Relaxed structures from a DFT study of Al(C2H5)2(MeCp) adsorbed on Al/Sc-terminated Al3Sc(111)

They can include metastable forms and reference structures, such as a clean host or a free molecule. Learned potentials proposed many of the starting structures, and made any amorphous part.

A slab (Al85C10H17Sc28), relaxed in rev-vdW-DF2 with the first 56 atoms held:
140
Lattice="15.3199 0 0 -7.66 13.2674 0 0 0 25" pbc="T T F"
Sc 0 0 6
Al 7.66 0 6
Al 2.736 0.948 6
Al 10.396 0.948 6
Sc 5.471 1.895 6
Al 13.131 1.895 6
Al 0.547 2.843 6
Al 8.207 2.843 6
Al 3.283 3.791 6
Sc 10.943 3.791 6
Al -1.641 4.738 6
Al 6.019 4.738 6
Sc 1.094 5.686 6
Al 8.754 5.686 6
Al -3.83 6.634 6
Al 3.83 6.634 6
Al -1.094 7.581 6
Sc 6.566 7.581 6
Al 1.641 8.529 6
Al 9.301 8.529 6
Sc -3.283 9.477 6
Al 4.377 9.477 6
Al -0.547 10.424 6
Al 7.113 10.424 6
Al -5.471 11.372 6
Sc 2.189 11.372 6
Al -2.736 12.32 6
Al 4.924 12.32 6
Al 6.019 0.316 8.364
Al 13.678 0.316 8.364
Al 1.094 1.264 8.364
Sc 8.754 1.264 8.364
Al 3.83 2.211 8.364
Al 11.49 2.211 8.364
Sc -1.094 3.159 8.364
Al 6.566 3.159 8.364
Al 1.641 4.107 8.364
Al 9.301 4.107 8.364
Sc 4.377 5.054 8.364
Al 12.037 5.054 8.364
Al -0.547 6.002 8.364
Al 7.113 6.002 8.364
Al 2.189 6.95 8.364
Sc 9.848 6.95 8.364
Al -2.736 7.897 8.364
Al 4.924 7.897 8.364
Sc 0 8.845 8.364
Al 7.66 8.845 8.364
Al -4.924 9.793 8.364
Al 2.736 9.793 8.364
Al -2.189 10.74 8.364
Sc 5.471 10.74 8.364
Al 0.547 11.688 8.364
Al 8.207 11.688 8.364
Sc -4.377 12.636 8.364
Al 3.283 12.636 8.364
Sc 12.029 0.635 10.719
Sc 2.194 2.543 10.71
Sc 7.664 4.425 10.725
Sc -2.182 6.309 10.713
Sc 3.284 8.217 10.716
Sc 8.754 10.107 10.691
Al 4.355 0.629 10.754
Al -0.547 1.581 10.808
Al 7.149 1.577 10.781
Al 9.828 2.508 10.781
Al 4.921 3.517 10.768
Al 12.624 3.463 10.784
Al -0.018 4.397 10.78
Al 2.775 5.374 10.779
Al 10.388 5.41 10.785
Al 5.458 6.301 10.786
Al 0.536 7.302 10.779
Al 8.238 7.257 10.77
Al -4.37 8.209 10.802
Al -1.632 9.15 10.8
Al 6.006 9.176 10.754
Al 1.075 10.088 10.771
Al -3.835 11.067 10.789
Al 3.869 11.053 10.787
Sc -1.109 12.005 10.756
Al 6.551 12 10.807
Al -5.997 12.957 10.805
Al 1.626 12.982 10.78
Sc 5.479 1.922 13.051
Sc 10.945 3.796 13.07
Sc 1.103 5.694 13.066
Sc 6.575 7.6 13.09
Al 9.297 8.506 13.127
Al 7.082 10.437 13.146
Al -5.482 11.407 13.131
Sc 2.193 11.38 13.072
Al 2.768 0.976 13.185
Al 13.129 1.931 13.236
Al 0.539 2.885 13.216
Al 11.474 6.625 13.225
Al -1.063 7.584 13.223
Al 4.382 9.506 13.239
Al -0.471 10.372 13.157
Al 4.914 12.307 13.247
Al -2.803 12.41 13.206
Sc -7.646 13.265 13.246
Al 7.665 0.032 13.284
Al 10.375 0.963 13.267
Al 8.216 2.837 13.265
Al 3.301 3.827 13.258
Al -1.631 4.725 13.263
Al 6.01 4.763 13.274
Al 8.772 5.714 13.265
Al 3.846 6.629 13.261
Al 1.644 8.53 13.259
Sc -3.29 9.508 13.276
H 0.098 0.894 15.245
H 6.454 8.439 15.404
Al 8.298 11.4 15.501
H -2.668 8.912 15.582
H -1.838 11.495 15.729
C -3.313 9.784 15.758
C -2.871 11.157 15.832
C 0.114 0.047 15.982
H 3.255 0.741 16.037
H 8.027 8.113 16.191
C -4.626 9.725 16.222
H 5.605 13.064 16.245
C 7.056 8.615 16.324
H 10.11 8.818 16.363
C -3.911 11.931 16.369
H 0.975 0.361 16.602
C 7.169 10.12 16.583
H 6.154 10.558 16.553
C -5.046 11.067 16.568
C 3.829 0.105 16.739
H 4.868 0.463 16.719
C 14.141 0.149 16.811
H 13.935 1.188 17.119
H 6.516 8.088 17.128
H -5.724 11.244 17.413
H 7.516 10.271 17.625
H 3.419 0.286 17.746
H 6.541 12.807 17.726

A slab (Al85C10H17Sc28), relaxed in rev-vdW-DF2 with the first 56 atoms held:
140
Lattice="15.3199 0 0 -7.66 13.2674 0 0 0 25" pbc="T T F"
Sc 0 0 6
Al 7.66 0 6
Al 2.736 0.948 6
Al 10.396 0.948 6
Sc 5.471 1.895 6
Al 13.131 1.895 6
Al 0.547 2.843 6
Al 8.207 2.843 6
Al 3.283 3.791 6
Sc 10.943 3.791 6
Al -1.641 4.738 6
Al 6.019 4.738 6
Sc 1.094 5.686 6
Al 8.754 5.686 6
Al -3.83 6.634 6
Al 3.83 6.634 6
Al -1.094 7.581 6
Sc 6.566 7.581 6
Al 1.641 8.529 6
Al 9.301 8.529 6
Sc -3.283 9.477 6
Al 4.377 9.477 6
Al -0.547 10.424 6
Al 7.113 10.424 6
Al -5.471 11.372 6
Sc 2.189 11.372 6
Al -2.736 12.32 6
Al 4.924 12.32 6
Al 6.019 0.316 8.364
Al 13.678 0.316 8.364
Al 1.094 1.264 8.364
Sc 8.754 1.264 8.364
Al 3.83 2.211 8.364
Al 11.49 2.211 8.364
Sc -1.094 3.159 8.364
Al 6.566 3.159 8.364
Al 1.641 4.107 8.364
Al 9.301 4.107 8.364
Sc 4.377 5.054 8.364
Al 12.037 5.054 8.364
Al -0.547 6.002 8.364
Al 7.113 6.002 8.364
Al 2.189 6.95 8.364
Sc 9.848 6.95 8.364
Al -2.736 7.897 8.364
Al 4.924 7.897 8.364
Sc 0 8.845 8.364
Al 7.66 8.845 8.364
Al -4.924 9.793 8.364
Al 2.736 9.793 8.364
Al -2.189 10.74 8.364
Sc 5.471 10.74 8.364
Al 0.547 11.688 8.364
Al 8.207 11.688 8.364
Sc -4.377 12.636 8.364
Al 3.283 12.636 8.364
Sc 12.042 0.623 10.747
Sc 2.192 2.522 10.731
Sc 7.666 4.439 10.745
Al 10.413 5.385 10.736
Sc -2.175 6.312 10.716
Al -4.34 8.216 10.747
Sc 3.264 8.206 10.693
Sc -1.084 12.021 10.72
Al 6.547 11.994 10.743
Al -5.998 12.948 10.748
Al 4.357 0.606 10.783
Al -0.554 1.61 10.763
Al 7.156 1.585 10.783
Al 9.834 2.514 10.773
Al 4.914 3.501 10.761
Al 12.629 3.459 10.767
Al -0.012 4.393 10.776
Al 2.776 5.357 10.778
Al 5.458 6.327 10.78
Al 0.54 7.292 10.771
Al 8.242 7.252 10.82
Al -1.611 9.171 10.778
Al 6 9.163 10.8
Al 1.065 10.089 10.776
Sc 8.74 10.095 10.775
Al 3.853 11.047 10.76
Al -3.828 11.079 10.797
Al 1.636 12.992 10.772
Sc 10.961 3.785 13.044
Sc 7.659 13.259 13.039
Sc 5.471 1.897 13.061
Al 5.913 4.697 13.137
Sc 1.106 5.68 13.062
Al 11.484 6.613 13.129
Al 4.294 9.505 13.11
Al -5.41 11.434 13.146
Sc 2.178 11.391 13.052
Al 8.802 5.691 13.199
Al 3.818 6.615 13.195
Al -1.029 7.575 13.2
Sc 6.612 7.595 13.226
Al 9.436 8.529 13.18
Sc -3.226 9.489 13.165
Al -0.51 10.424 13.234
Al 7.03 10.424 13.236
Al 7.682 0.04 13.272
Al 2.742 0.933 13.254
Al 10.389 0.957 13.273
Al 13.155 1.912 13.276
Al 0.533 2.836 13.275
Al 8.224 2.855 13.283
Al 3.285 3.801 13.266
Al -1.621 4.718 13.263
Al 1.626 8.538 13.265
Al 4.947 12.276 13.256
Al -2.711 12.351 13.273
C 8.16 6.897 15.044
C 7.205 9.101 15.137
C 8.572 8.396 15.167
H -2.506 8.972 15.236
Al -5.103 9.961 15.359
H 8.862 6.196 15.518
C 6.786 6.851 15.57
C 6.231 8.121 15.646
H 7.156 10.087 15.623
H 6.298 5.938 15.915
C -3.371 9.106 15.934
H 4.462 9.355 15.898
H -3.939 6.985 16.021
H 8.999 8.468 16.206
H 4.242 7.645 16.349
C 4.958 8.48 16.347
H -6.748 11.712 16.358
H -2.991 9.881 16.628
C -3.548 7.775 16.686
C -5.894 11.139 16.76
H -5.11 11.897 16.947
H -2.595 7.403 17.098
H 5.184 8.741 17.396
H -4.253 7.874 17.527
H 8.245 9.698 17.931
C 9.038 10.452 18.078
H -5.425 9.933 18.536
H 8.659 11.169 18.824

A slab (Al85C10H17Sc28), relaxed in rev-vdW-DF2 with the first 56 atoms held:
140
Lattice="15.3199 0 0 -7.66 13.2674 0 0 0 25" pbc="T T F"
Sc 0 0 6
Al 7.66 0 6
Al 2.736 0.948 6
Al 10.396 0.948 6
Sc 5.471 1.895 6
Al 13.131 1.895 6
Al 0.547 2.843 6
Al 8.207 2.843 6
Al 3.283 3.791 6
Sc 10.943 3.791 6
Al -1.641 4.738 6
Al 6.019 4.738 6
Sc 1.094 5.686 6
Al 8.754 5.686 6
Al -3.83 6.634 6
Al 3.83 6.634 6
Al -1.094 7.581 6
Sc 6.566 7.581 6
Al 1.641 8.529 6
Al 9.301 8.529 6
Sc -3.283 9.477 6
Al 4.377 9.477 6
Al -0.547 10.424 6
Al 7.113 10.424 6
Al -5.471 11.372 6
Sc 2.189 11.372 6
Al -2.736 12.32 6
Al 4.924 12.32 6
Al 6.019 0.316 8.364
Al 13.678 0.316 8.364
Al 1.094 1.264 8.364
Sc 8.754 1.264 8.364
Al 3.83 2.211 8.364
Al 11.49 2.211 8.364
Sc -1.094 3.159 8.364
Al 6.566 3.159 8.364
Al 1.641 4.107 8.364
Al 9.301 4.107 8.364
Sc 4.377 5.054 8.364
Al 12.037 5.054 8.364
Al -0.547 6.002 8.364
Al 7.113 6.002 8.364
Al 2.189 6.95 8.364
Sc 9.848 6.95 8.364
Al -2.736 7.897 8.364
Al 4.924 7.897 8.364
Sc 0 8.845 8.364
Al 7.66 8.845 8.364
Al -4.924 9.793 8.364
Al 2.736 9.793 8.364
Al -2.189 10.74 8.364
Sc 5.471 10.74 8.364
Al 0.547 11.688 8.364
Al 8.207 11.688 8.364
Sc -4.377 12.636 8.364
Al 3.283 12.636 8.364
Sc 12.04 0.636 10.722
Sc 2.201 2.537 10.703
Sc 7.666 4.426 10.726
Sc -2.184 6.319 10.727
Sc 3.282 8.21 10.705
Al 6.022 9.179 10.745
Sc 8.763 10.108 10.714
Sc -1.098 12.008 10.719
Al 4.352 0.61 10.782
Al -0.536 1.583 10.813
Al 7.154 1.576 10.783
Al 9.825 2.505 10.773
Al 4.923 3.51 10.776
Al 12.615 3.48 10.759
Al -0.017 4.399 10.78
Al 2.774 5.37 10.774
Al 10.389 5.403 10.77
Al 5.461 6.301 10.773
Al 0.538 7.299 10.779
Al 8.245 7.257 10.784
Al -4.39 8.19 10.78
Al -1.601 9.158 10.784
Al 1.085 10.102 10.808
Al -3.839 11.091 10.777
Al 3.862 11.05 10.8
Al 6.569 11.993 10.798
Al -6.004 12.961 10.822
Al 1.634 12.961 10.797
Sc 5.473 1.905 13.067
Sc 10.938 3.809 13.052
Sc 1.098 5.694 13.065
Sc 6.562 7.586 13.09
Sc -3.278 9.479 13.07
Al 4.379 9.456 13.134
Al 7.072 10.402 13.142
Al 4.906 12.303 13.14
Al 7.66 0.046 13.225
Al 2.759 0.948 13.223
Al 10.364 0.993 13.204
Al 13.109 1.972 13.169
Al 0.561 2.883 13.182
Al 3.825 6.601 13.211
Al 1.617 8.521 13.243
Al -0.552 10.398 13.238
Al -5.419 11.383 13.201
Sc 2.212 11.379 13.225
Al 8.209 2.837 13.27
Al 3.302 3.811 13.253
Al -1.634 4.722 13.265
Al 6.004 4.748 13.265
Al 8.764 5.714 13.275
Al 11.473 6.646 13.265
Al -1.085 7.6 13.27
Al 9.309 8.516 13.258
Al -2.745 12.331 13.259
Sc 7.635 13.263 13.323
H 1.524 11.865 15.248
H 5.728 7.733 15.349
Al 4.168 10.906 15.501
H -6.751 13.255 15.648
H -0.876 2.034 15.776
C 7.49 13.157 15.826
C 14.205 0.977 15.896
C 2.261 11.447 15.985
H 10.965 1.146 16.058
H 6.811 8.943 16.111
H 1.371 9.452 16.242
C 5.888 8.361 16.256
C 6.853 12.001 16.277
C 12.996 0.488 16.403
H 3.751 8.572 16.44
H 7.326 11.031 16.417
C 4.646 9.218 16.51
H 2.431 12.345 16.608
C 5.482 12.329 16.6
H 12.041 2.382 16.735
C 11.804 1.309 16.761
C 1.514 10.385 16.81
H 6.077 7.636 17.066
H 0.514 10.737 17.116
H 4.987 11.852 17.457
H 4.669 9.562 17.565
H 2.067 10.126 17.726
H 11.43 1.061 17.768

A slab (Al85C10H17Sc28), relaxed in rev-vdW-DF2 with the first 56 atoms held:
140
Lattice="15.3199 0 0 -7.66 13.2674 0 0 0 25" pbc="T T F"
Sc 0 0 6
Al 7.66 0 6
Al 2.736 0.948 6
Al 10.396 0.948 6
Sc 5.471 1.895 6
Al 13.131 1.895 6
Al 0.547 2.843 6
Al 8.207 2.843 6
Al 3.283 3.791 6
Sc 10.943 3.791 6
Al -1.641 4.738 6
Al 6.019 4.738 6
Sc 1.094 5.686 6
Al 8.754 5.686 6
Al -3.83 6.634 6
Al 3.83 6.634 6
Al -1.094 7.581 6
Sc 6.566 7.581 6
Al 1.641 8.529 6
Al 9.301 8.529 6
Sc -3.283 9.477 6
Al 4.377 9.477 6
Al -0.547 10.424 6
Al 7.113 10.424 6
Al -5.471 11.372 6
Sc 2.189 11.372 6
Al -2.736 12.32 6
Al 4.924 12.32 6
Al 6.019 0.316 8.364
Al 13.678 0.316 8.364
Al 1.094 1.264 8.364
Sc 8.754 1.264 8.364
Al 3.83 2.211 8.364
Al 11.49 2.211 8.364
Sc -1.094 3.159 8.364
Al 6.566 3.159 8.364
Al 1.641 4.107 8.364
Al 9.301 4.107 8.364
Sc 4.377 5.054 8.364
Al 12.037 5.054 8.364
Al -0.547 6.002 8.364
Al 7.113 6.002 8.364
Al 2.189 6.95 8.364
Sc 9.848 6.95 8.364
Al -2.736 7.897 8.364
Al 4.924 7.897 8.364
Sc 0 8.845 8.364
Al 7.66 8.845 8.364
Al -4.924 9.793 8.364
Al 2.736 9.793 8.364
Al -2.189 10.74 8.364
Sc 5.471 10.74 8.364
Al 0.547 11.688 8.364
Al 8.207 11.688 8.364
Sc -4.377 12.636 8.364
Al 3.283 12.636 8.364
Sc 12.04 0.627 10.715
Sc 2.192 2.529 10.725
Sc -2.179 6.319 10.699
Sc 3.284 8.214 10.725
Sc 8.747 10.12 10.707
Sc -1.089 12.012 10.713
Al 4.356 0.607 10.783
Al -0.56 1.618 10.783
Al 7.146 1.579 10.768
Al 9.854 2.517 10.793
Al 4.92 3.508 10.78
Al 12.596 3.468 10.802
Al -0.014 4.399 10.768
Sc 7.68 4.439 10.773
Al 2.773 5.365 10.779
Al 10.399 5.385 10.787
Al 5.453 6.296 10.777
Al 0.548 7.295 10.756
Al 8.231 7.281 10.752
Al -4.389 8.209 10.803
Al -1.62 9.166 10.807
Al 6 9.197 10.763
Al 1.071 10.085 10.783
Al -3.829 11.062 10.801
Al 3.858 11.051 10.777
Al 6.543 11.985 10.777
Al -5.985 12.951 10.781
Al 1.632 12.989 10.779
Sc 6.547 7.6 13.042
Sc 15.312 0.01 13.068
Sc 5.464 1.899 13.07
Al 8.184 2.746 13.139
Sc 1.093 5.694 13.059
Al -3.84 6.662 13.116
Sc 2.187 11.372 13.068
Al 10.38 0.93 13.224
Al 13.149 1.908 13.247
Sc 10.931 3.814 13.244
Al -1.612 4.721 13.152
Al -1.068 7.61 13.182
Al 9.255 8.535 13.169
Sc -3.297 9.472 13.229
Al -0.532 10.416 13.237
Al -5.49 11.421 13.208
Al -2.757 12.351 13.228
Al 7.661 0.002 13.266
Al 2.736 0.936 13.265
Al 0.53 2.855 13.263
Al 3.291 3.819 13.269
Al 5.989 4.767 13.27
Al 8.757 5.799 13.288
Al 3.828 6.626 13.262
Al 1.623 8.54 13.258
Al 4.385 9.503 13.266
Al 7.086 10.443 13.258
Al 4.924 12.304 13.256
H -3.913 10.185 15.225
H 10.495 3.048 15.524
Al -2.837 7.604 15.508
H 8.269 4.59 15.618
C 10.479 4.132 15.704
C 9.292 4.965 15.708
H -0.745 6.153 16.044
C -3.452 9.488 15.974
H 8.862 8.216 16.076
C 11.529 4.873 16.235
H -1.467 10.41 16.184
C 9.627 6.203 16.294
H -0.438 7.861 16.301
H 12.542 4.512 16.407
H 7.635 6.994 16.472
C -1.176 7.061 16.503
C 11.033 6.191 16.565
H -4.336 9.302 16.616
C 8.677 7.294 16.658
C -2.399 10.29 16.759
H -2.759 11.302 17.009
H -3.876 6.771 17.402
H 8.773 7.562 17.723
H -2.134 9.791 17.703
C -1.311 6.854 18.021
H -1.923 5.972 18.265
H -0.33 6.7 18.5
H -1.775 7.719 18.522
